Relaxed structures: P2/c ZnWO4(110) on P2/c ScNbO4(110)

1 cell of ZnWO4(110) on 1 of ScNbO4(110), with [001] along [001]; the film is strained by +3.7% and +1.1% in the plane and −2.6% along its normal. The learned potential PET-MAD placed the film on the substrate, for up to three pairs of terminations. DFT then relaxed up to 6 Å on each side of the interface, with the rest of the substrate held and the rest of the film rigid, and the same atoms of each slab alone.

The interface (10 Nb, 80 O, 10 Sc, 10 W and 10 Zn atoms), relaxed in r2SCAN+rVV10:
120
Lattice="5.0889 0 0 -0.0962 7.4417 0 0 0 50.4" pbc="T T F"
O 3.832 0.839 7.138
O 4.315 4.289 7.195
Sc 4.082 6.288 7.775
Nb 3.822 2.581 7.87
O 2.097 2.981 8.263
O 0.758 6.882 8.372
O 4.709 2.303 9.511
O 3.103 5.982 9.505
Sc 1.402 3.164 10.137
Nb 1.427 6.907 10.087
O 2.261 1.176 10.337
O 0.499 4.988 10.372
O 3.152 3.673 11.211
O 4.894 7.287 11.162
Sc 3.98 1.618 11.43
Nb 3.972 5.343 11.439
O 2.365 6.351 11.945
O 0.609 2.643 12.066
O 3.023 1.581 13.246
O 4.734 5.283 13.151
Nb 1.417 2.604 13.76
Sc 1.369 6.321 13.764
O 0.478 0.673 14.017
O 2.19 4.303 13.983
O 4.899 2.946 14.854
O 3.091 6.758 14.888
Nb 3.961 1.015 15.11
Sc 3.913 4.74 15.107
O 2.355 2.038 15.625
O 0.547 5.778 15.719
O 4.734 0.959 16.823
O 2.926 4.699 16.918
Sc 1.369 1.997 17.436
Nb 1.32 5.722 17.432
O 0.382 3.791 17.689
O 2.094 7.421 17.655
O 4.803 6.064 18.525
O 3.091 2.433 18.559
Sc 3.913 0.416 18.779
Nb 3.865 4.132 18.782
O 2.259 5.156 19.296
O 0.547 1.454 19.391
O 4.646 4.079 20.492
O 2.929 0.38 20.581
Nb 1.325 1.404 21.1
Sc 1.276 5.117 21.106
O 2.104 3.101 21.32
O 0.291 6.907 21.354
O 4.807 1.746 22.189
O 2.997 5.55 22.221
Sc 3.822 3.538 22.439
Nb 3.776 7.247 22.448
O 2.261 0.835 22.966
O 0.456 4.565 23.054
O 4.557 7.2 24.145
O 2.823 3.505 24.246
Sc 1.268 0.77 24.747
Nb 1.21 4.567 24.779
O 0.223 2.56 25.017
O 1.992 6.228 24.977
O 4.65 4.822 25.81
O 3.015 1.324 25.852
Zn 3.737 6.62 26.013
W 3.75 2.963 26.062
O 2.162 3.88 26.599
O 0.53 0.174 26.719
O 4.516 2.822 27.683
O 2.771 6.582 27.802
Zn 1.172 3.796 28.345
W 1.261 0.107 28.372
O 2 1.713 28.541
O 0.193 5.592 28.558
O 4.76 0.414 29.343
O 2.956 4.295 29.364
W 3.695 5.902 29.534
Zn 3.781 2.216 29.565
O 2.081 6.872 30.101
O 0.445 3.175 30.221
O 4.42 5.838 31.184
O 2.785 2.135 31.312
W 1.173 3.106 31.868
Zn 1.092 6.791 31.852
O 1.913 4.718 32.041
O 0.213 1.158 32.066
O 4.674 3.412 32.852
O 2.876 7.296 32.877
W 3.713 1.465 33.049
Zn 3.698 5.221 33.065
O 2.101 2.435 33.606
O 0.371 6.173 33.733
O 4.453 1.386 34.696
O 2.722 5.124 34.824
Zn 1.125 2.339 35.364
W 1.11 6.095 35.38
O 1.947 0.265 35.553
O 0.15 4.147 35.579
O 2.909 2.843 36.389
O 4.611 6.401 36.364
Zn 3.731 0.768 36.577
W 3.651 4.454 36.562
O 2.038 5.424 37.118
O 0.405 1.721 37.245
O 4.389 4.388 38.2
O 2.77 0.696 38.351
W 1.166 1.645 38.87
Zn 1.063 5.355 38.888
O 1.912 3.238 39.059
O 0.074 7.152 39.105
O 4.713 1.965 39.945
O 2.827 5.852 39.904
Zn 3.759 3.788 40.064
W 3.579 7.437 40.109
O 2.065 0.974 40.663
O 0.374 4.717 40.705
O 4.274 7.407 41.746
O 2.956 3.872 41.815
Zn 0.731 1.139 42.085
W 1.28 4.282 42.229
O 0.62 2.766 42.973
O 1.263 5.644 43.284

The strained slab of P2/c ZnWO4(110) alone (40 O, 10 W and 10 Zn atoms), relaxed in r2SCAN+rVV10:
60
Lattice="5.0889 0 0 -0.0962 7.4417 0 0 0 32" pbc="T T F"
O 3.546 1.94 6.917
O 4.196 4.818 7.22
W 3.53 3.303 7.969
Zn 4.054 6.453 8.108
O 1.854 3.706 8.399
O 0.512 0.187 8.468
O 4.434 2.867 9.495
O 2.727 6.603 9.548
W 1.214 0.145 10.101
Zn 1.045 3.804 10.153
O 1.976 1.726 10.303
O 0.087 5.62 10.266
O 4.724 0.43 11.116
O 2.89 4.344 11.161
Zn 3.736 2.228 11.319
W 3.635 5.941 11.345
O 2.033 6.89 11.865
O 0.411 3.197 12.017
O 4.401 5.857 12.969
O 2.766 2.154 13.097
Zn 1.073 6.81 13.637
W 1.154 3.125 13.653
O 1.894 4.736 13.826
O 0.194 1.177 13.852
O 4.655 3.431 14.637
O 2.857 7.315 14.662
W 3.694 1.484 14.835
Zn 3.678 5.24 14.851
O 2.082 2.454 15.391
O 0.352 6.192 15.518
O 4.434 1.405 16.481
O 2.703 5.143 16.609
Zn 1.106 2.357 17.149
W 1.091 6.114 17.165
O 1.928 0.283 17.339
O 0.131 4.166 17.364
O 4.592 6.42 18.15
O 2.89 2.862 18.174
W 3.631 4.473 18.347
Zn 3.712 0.787 18.363
O 2.019 5.443 18.903
O 0.386 1.74 19.031
O 4.37 4.406 19.986
O 2.751 0.715 20.137
W 1.147 1.663 20.656
Zn 1.044 5.374 20.674
O 1.893 3.256 20.844
O 0.054 7.171 20.89
O 4.694 1.984 21.731
O 2.808 5.87 21.689
Zn 3.74 3.807 21.849
W 3.656 0.014 21.895
O 2.046 0.992 22.449
O 0.355 4.736 22.49
O 4.255 7.425 23.531
O 2.937 3.89 23.6
Zn 0.712 1.157 23.87
W 1.261 4.301 24.015
O 0.6 2.784 24.758
O 1.244 5.662 25.069

The interface (10 Nb, 80 O, 10 Sc, 10 W and 10 Zn atoms), relaxed in r2SCAN+rVV10:
120
Lattice="5.0889 0 0 -0.0962 7.4417 0 0 0 50.4" pbc="T T F"
O 3.832 0.839 6.581
O 4.315 4.289 6.637
Sc 4.082 6.288 7.218
Nb 3.822 2.581 7.313
O 2.097 2.981 7.706
O 0.758 6.882 7.815
O 3.103 5.982 8.948
O 4.709 2.303 8.954
Nb 1.427 6.907 9.529
Sc 1.402 3.164 9.58
O 2.261 1.176 9.78
O 0.499 4.988 9.815
O 4.894 7.287 10.605
O 3.152 3.673 10.654
Sc 3.98 1.618 10.873
Nb 3.972 5.343 10.882
O 2.365 6.351 11.388
O 0.609 2.643 11.508
O 4.734 5.283 12.594
O 3.023 1.581 12.689
Nb 1.417 2.604 13.203
Sc 1.369 6.321 13.207
O 2.19 4.303 13.426
O 0.478 0.673 13.46
O 4.899 2.946 14.296
O 3.091 6.758 14.33
Sc 3.913 4.74 14.55
Nb 3.961 1.015 14.553
O 2.355 2.038 15.067
O 0.547 5.778 15.162
O 4.734 0.959 16.265
O 2.926 4.699 16.36
Sc 1.369 1.997 16.878
Nb 1.32 5.722 16.875
O 0.382 3.791 17.131
O 2.094 7.421 17.097
O 3.091 2.433 18.002
O 4.803 6.064 17.968
Sc 3.913 0.416 18.221
Nb 3.865 4.132 18.225
O 2.259 5.156 18.739
O 0.547 1.454 18.834
O 4.667 4.095 19.93
O 2.939 0.376 20.028
Nb 1.329 1.41 20.538
Sc 1.305 5.1 20.564
O 2.124 3.094 20.746
O 0.315 6.881 20.835
O 4.806 1.754 21.587
O 3.024 5.541 21.663
Sc 3.854 3.544 21.869
Nb 3.782 7.255 21.885
O 2.241 0.847 22.407
O 0.51 4.397 22.581
O 4.5 7.37 23.574
O 2.981 3.501 23.701
Sc 1.287 0.523 24.122
Nb 1.447 4.302 24.21
O 1.922 6.089 24.351
O 0.839 2.349 25.013
O 4.652 5.325 25.295
O 1.634 4.518 26.435
Zn 0.259 2.059 26.789
O 0.85 7.3 26.819
W 0.058 5.65 26.918
O 4.195 3.659 27.221
O 3.511 6.01 27.785
O 1.958 2.274 27.911
W 2.585 3.953 28.053
Zn 2.584 0.245 28.152
O 4.409 1.237 28.645
O 0.969 5.008 28.65
O 3.241 3.977 29.747
O 1.575 0.219 29.823
W 5.053 1.205 30.345
Zn 5.004 4.902 30.357
O 0.715 2.803 30.517
O 3.999 6.715 30.55
O 3.477 1.525 31.351
O 1.679 5.409 31.376
W 2.421 7.02 31.549
Zn 2.501 3.334 31.565
O 0.904 0.548 32.105
O 4.264 4.287 32.233
O 3.16 6.94 33.195
O 1.525 3.237 33.323
Zn 5.018 0.452 33.863
W 5.003 4.208 33.879
O 4.042 2.26 34.078
O 0.654 5.819 34.053
O 1.712 0.956 34.888
O 3.414 4.514 34.864
W 2.454 2.567 35.061
Zn 2.438 6.323 35.077
O 0.841 3.537 35.617
O 4.201 7.275 35.745
O 3.193 2.488 36.707
O 1.462 6.226 36.835
Zn 4.955 3.441 37.375
W 4.94 7.197 37.392
O 0.687 1.367 37.565
O 3.98 5.249 37.59
O 3.456 0.069 38.366
O 1.634 3.974 38.418
W 2.396 5.57 38.55
Zn 2.441 1.873 38.631
O 0.785 6.524 39.115
O 4.149 2.808 39.282
O 3.154 5.539 40.212
O 1.325 1.763 40.269
W 4.868 2.59 40.942
Zn 4.928 6.548 40.854
O 3.949 0.768 41.203
O 0.361 4.313 41.237
Zn 2.203 4.675 41.701
O 3.189 2.99 41.939
O 1.504 6.776 41.966
W 2.298 1.041 42.316
O 0.761 1.994 42.645
O 2.96 0.812 43.855

The strained slab of P2/c ZnWO4(110) alone (40 O, 10 W and 10 Zn atoms), relaxed in r2SCAN+rVV10:
60
Lattice="5.0889 0 0 -0.0962 7.4417 0 0 0 32" pbc="T T F"
O 4.497 5.94 6.612
O 1.621 4.765 7.812
W 0.082 5.717 8.146
O 4.282 3.781 8.528
O 0.776 7.423 8.492
Zn 0.182 2.093 8.748
O 2.022 2.457 9.229
O 3.517 5.998 9.266
W 2.6 4.185 9.523
Zn 2.546 0.227 9.612
O 1.057 5.01 10.196
O 4.32 1.236 10.254
O 3.324 3.957 11.181
O 1.595 0.245 11.351
Zn 5.021 4.906 11.836
W -0.014 1.203 11.915
O 0.752 2.798 12.043
O 4.016 6.703 12.097
O 3.491 1.522 12.88
O 1.693 5.406 12.904
Zn 2.515 3.331 13.093
W 2.435 7.017 13.077
O 0.918 0.545 13.634
O 4.278 4.283 13.761
O 3.174 6.937 14.724
O 1.539 3.234 14.851
Zn 5.032 0.449 15.392
W 5.017 4.205 15.408
O 4.056 2.257 15.606
O 0.668 5.816 15.581
O 1.727 0.953 16.416
O 3.429 4.511 16.392
W 2.468 2.564 16.589
Zn 2.452 6.32 16.605
O 0.856 3.534 17.146
O 4.215 7.272 17.273
O 3.207 2.485 18.236
O 1.476 6.223 18.364
Zn 4.969 3.438 18.904
W 4.954 7.194 18.92
O 0.701 1.364 19.093
O 3.994 5.246 19.119
O 3.47 0.066 19.894
O 1.648 3.971 19.947
W 2.41 5.567 20.078
Zn 2.455 1.87 20.16
O 0.799 6.521 20.643
O 4.163 2.805 20.811
O 3.168 5.536 21.74
O 1.339 1.76 21.798
Zn 4.942 6.545 22.383
W 4.883 2.587 22.471
O 3.963 0.765 22.731
O 0.375 4.31 22.765
Zn 2.217 4.672 23.229
O 3.203 2.987 23.468
O 1.518 6.773 23.494
W 2.312 1.038 23.845
O 0.776 1.992 24.174
O 2.974 0.809 25.384
